HfWGaC (P-3m1)

This crystal was built from HfTaGaC (P-3m1; itself a constructed crystal) by replacing Ta by W.

Structure relaxed by r2SCAN in our DFT code. Relaxed separately: PBEsol (our DFT code) and the machine-learned potential PET-OMAD-S.

Computing times, on virtual CPUs of a shared AMD EPYC server
Method | k-points | One run
r2SCAN (our DFT code) | 14×14×3 | 65 s on 1 CPU
PBEsol (our DFT code) | 14×14×3 | 48 s on 1 CPU
MS1 (VASP) | 14×14×3 | not given
revTPSS (VASP) | 14×14×3 | not given
HSE06 (our DFT code) | 11×11×3 | 40 s on 8 CPUs
PET-OMAD-S | n/a | under 1 s on 1 CPU
One run is the wall time to compute the 8-atom cell from scratch, at fixed geometry with those k-points, plus any analysis of its bands, orbitals and charges, which differs between methods.

The formation energy's elemental references include diamond-cubic C. The resistivity is only the part that phonons cause in a perfect, ordered crystal, by the Boltzmann equation with harmonic phonons and no thermal expansion. In tests, half of 74 compounds measured 1.1 to 2 times r2SCAN's value, or 1.2 to 2.1 times PBEsol's, in part from their defects. A quarter measured more, carbides often several times as much, and a few about a third less than was computed. Spin-orbit coupling is left out, and can matter with Hf or W: in tests with Ta, W, Re, Ir and Pt, leaving it out put the resistivity 4 to 36% low. The mean over directions is the inverse of the mean conductivity, and is near a polycrystal's value.

Formation energy (eV/atom): r2SCAN gives −0.407, PBEsol gives −0.410, PET-OMAD-S gives −0.393
Volume per atom (Å³): r2SCAN gives 14.62, PBEsol gives 14.39, PET-OMAD-S gives 14.43
Resistivity from phonons at 300 K (mean over directions), in μΩ cm: r2SCAN gives 42.4, PBEsol gives 37.4
Bulk modulus (GPa): PBEsol gives 185, PET-OMAD-S gives 168

It has no band gap in r2SCAN, and the states at the Fermi level are mainly W d and Hf d. It has none in HSE06 either.

At 0 K, r2SCAN finds no imaginary vibration in a supercell of 400 atoms.

The crystal is trigonal (P-3m1). Its primitive cell in extended XYZ format, in Å:
8
Lattice="3.1883 0 0 -1.5941 2.7611 0 0 0 13.2831" pbc="T T T"
C 0 0 0
C 0 0 6.642
Ga 0 1.841 9.779
Ga 1.594 0.92 3.504
Hf 0 1.841 1.277
Hf 1.594 0.92 12.006
W 0 1.841 5.546
W 1.594 0.92 7.737